Relaxed structures: Pbca PdSe2(001) on Fd-3m Ge(110)

2 cells of PdSe2(001) on 3 of Ge(110), with [010] along [001]; the film is strained by +3.9% and −4.1% in the plane and −0.5% along its normal. The learned potential PET-MAD placed the film on the substrate, for up to three pairs of terminations. DFT then relaxed up to 6 Å on each side of the interface, with the rest of the substrate held and the rest of the film rigid, and the same atoms of each slab alone.

The interface (66 Ge, 6 H, 24 Pd and 48 Se atoms), relaxed in r2SCAN+rVV10:
144
Lattice="0 5.658 0 -12.0024 0 0 0 0 57.6" pbc="T T F"
H -11.991 1.942 6.818
H -7.991 1.942 6.818
H -3.99 1.942 6.818
H -10.001 5.136 6.814
H -6 5.136 6.814
H -1.999 5.136 6.814
Ge -11.999 2.852 8.06
Ge -7.998 2.852 8.06
Ge -3.997 2.852 8.06
Ge -9.998 4.229 8.06
Ge -5.997 4.229 8.06
Ge -1.997 4.229 8.06
Ge -9.998 0.001 10.032
Ge -5.998 0.001 10.032
Ge -1.997 0.001 10.032
Ge -11.998 1.418 10.031
Ge -7.998 1.418 10.031
Ge -3.997 1.418 10.031
Ge -12.001 2.829 12.034
Ge -8 2.829 12.034
Ge -3.999 2.829 12.034
Ge -9.999 4.246 12.034
Ge -5.999 4.246 12.034
Ge -1.998 4.246 12.034
Ge -10.002 0 14.035
Ge -6.001 0 14.035
Ge -2 0 14.035
Ge -8.002 1.415 14.035
Ge -4.001 1.415 14.035
Ge 0 1.415 14.035
Ge -8.002 2.829 16.035
Ge -4.001 2.829 16.035
Ge 0 2.829 16.035
Ge -10.002 4.244 16.035
Ge -6.001 4.244 16.035
Ge -2 4.244 16.035
Ge -10.002 0 18.035
Ge -6.001 0 18.035
Ge -2 0 18.035
Ge -8.002 1.415 18.035
Ge -4.001 1.415 18.035
Ge 0 1.415 18.035
Ge -8.002 2.829 20.036
Ge -4.001 2.829 20.036
Ge 0 2.829 20.036
Ge -10.002 4.244 20.036
Ge -6.001 4.244 20.036
Ge -2 4.244 20.036
Ge -10.002 0 22.036
Ge -6.001 0 22.036
Ge -2 0 22.036
Ge -8.002 1.415 22.036
Ge -4.001 1.415 22.036
Ge 0 1.415 22.036
Ge -3.998 2.865 23.982
Ge -6.002 4.249 24.028
Ge -1.957 4.195 23.965
Ge -11.955 2.803 24.056
Ge -7.991 2.81 24.093
Ge -9.985 4.264 24.101
Ge -2.023 5.635 25.885
Ge -5.876 0.018 26.006
Ge -3.912 1.472 25.952
Ge -7.954 1.346 26.125
Ge -0.057 1.418 26.09
Ge -10.011 0.011 26.166
Ge -5.685 4.029 27.834
Ge -7.83 2.904 28.043
Ge -0.228 3 28.012
Ge -2.184 4.534 28.025
Ge -10.016 4.109 28.131
Ge -3.662 2.512 28.161
Pd -2.87 0.631 29.661
Se -5.395 4.999 30.022
Se -0.559 1.977 30.153
Se -6.887 2.016 30.268
Se -11.008 4.832 30.272
Pd -4.423 2.868 30.791
Pd -7.57 5.51 31.017
Pd -10.362 2.694 31.161
Se -2.54 4.414 31.394
Se -9.795 0.466 31.862
Se -8.075 3.329 31.865
Se -3.515 0.827 32.194
Se -6.628 0.578 34.124
Se -0.62 0.588 34.132
Se -11.046 3.414 34.131
Se -5.027 3.41 34.123
Pd -7.327 2.781 34.857
Pd -1.326 2.781 34.857
Pd -10.329 5.607 34.865
Pd -4.328 5.607 34.865
Se -9.638 2.143 35.587
Se -3.636 2.143 35.587
Se -8.016 4.971 35.588
Se -2.015 4.971 35.588
Se -6.636 2.142 37.983
Se -0.634 2.142 37.983
Se -11.018 4.974 37.984
Se -5.017 4.974 37.984
Pd -10.329 2.781 38.709
Pd -4.327 2.781 38.709
Pd -7.326 5.607 38.712
Pd -1.325 5.607 38.712
Se -9.638 0.59 39.441
Se -3.636 0.59 39.441
Se -8.017 3.415 39.439
Se -2.016 3.415 39.439
Se -6.637 0.587 41.838
Se -0.635 0.587 41.838
Se -11.018 3.418 41.838
Se -5.017 3.418 41.838
Pd -7.327 2.781 42.564
Pd -1.326 2.781 42.564
Pd -10.329 5.607 42.572
Pd -4.328 5.607 42.572
Se -9.638 2.143 43.295
Se -3.636 2.143 43.295
Se -8.016 4.971 43.295
Se -2.015 4.971 43.295
Se -6.636 2.142 45.69
Se -0.634 2.142 45.69
Se -11.018 4.974 45.691
Se -5.017 4.974 45.691
Pd -10.329 2.781 46.416
Pd -4.327 2.781 46.416
Pd -7.326 5.607 46.419
Pd -1.325 5.607 46.419
Se -9.629 0.579 47.126
Se -3.627 0.579 47.126
Se -8.027 3.405 47.125
Se -2.026 3.405 47.125
Se -6.626 0.591 49.468
Se -0.624 0.591 49.468
Se -11.023 3.423 49.466
Se -5.021 3.423 49.466
Pd -7.351 2.804 50.121
Pd -1.35 2.804 50.121
Pd -10.297 5.632 50.127
Pd -4.296 5.632 50.127
Se -9.634 2.16 50.913
Se -3.633 2.16 50.913
Se -8.013 4.987 50.915
Se -2.012 4.987 50.915

The strained slab of Pbca PdSe2(001) alone (24 Pd and 48 Se atoms), relaxed in r2SCAN+rVV10:
72
Lattice="0 5.658 0 -12.0024 0 0 0 0 33.6" pbc="T T F"
Se -6.521 2.325 6.505
Se -0.519 2.324 6.506
Se -10.923 5.152 6.507
Se -4.921 5.152 6.507
Pd -7.195 0.152 7.299
Pd -1.193 0.152 7.299
Pd -10.248 2.979 7.299
Pd -4.247 2.98 7.299
Se -9.524 0.773 7.949
Se -3.523 0.774 7.949
Se -7.92 3.604 7.948
Se -1.919 3.604 7.947
Se -6.525 0.765 10.302
Se -0.523 0.765 10.302
Se -10.924 3.594 10.301
Se -4.923 3.594 10.301
Pd -10.226 0.127 11.027
Pd -4.225 0.127 11.027
Pd -7.224 2.959 11.02
Pd -1.223 2.959 11.02
Se -9.535 2.321 11.75
Se -3.534 2.321 11.75
Se -7.914 5.149 11.75
Se -1.913 5.149 11.75
Se -6.533 2.32 14.145
Se -0.532 2.32 14.145
Se -10.916 5.152 14.146
Se -4.914 5.152 14.146
Pd -7.223 0.127 14.875
Pd -1.222 0.127 14.875
Pd -10.226 2.959 14.871
Pd -4.225 2.959 14.871
Se -9.535 0.768 15.604
Se -3.534 0.768 15.604
Se -7.915 3.593 15.601
Se -1.913 3.593 15.601
Se -6.534 0.765 18
Se -0.533 0.765 18
Se -10.916 3.595 18
Se -4.914 3.595 18
Pd -10.226 0.127 18.734
Pd -4.225 0.127 18.734
Pd -7.224 2.959 18.727
Pd -1.223 2.959 18.727
Se -9.535 2.321 19.457
Se -3.534 2.321 19.457
Se -7.914 5.149 19.457
Se -1.913 5.149 19.457
Se -6.533 2.32 21.852
Se -0.532 2.32 21.852
Se -10.916 5.152 21.853
Se -4.914 5.152 21.853
Pd -7.223 0.127 22.582
Pd -1.222 0.127 22.582
Pd -10.226 2.959 22.578
Pd -4.225 2.959 22.578
Se -9.526 0.757 23.289
Se -3.525 0.757 23.289
Se -7.924 3.583 23.287
Se -1.923 3.583 23.287
Se -6.523 0.769 25.63
Se -0.522 0.769 25.63
Se -10.92 3.6 25.628
Se -4.919 3.6 25.628
Pd -10.195 0.151 26.289
Pd -4.193 0.151 26.289
Pd -7.248 2.981 26.284
Pd -1.247 2.981 26.284
Se -9.531 2.338 27.075
Se -3.53 2.338 27.075
Se -7.91 5.165 27.078
Se -1.909 5.165 27.078
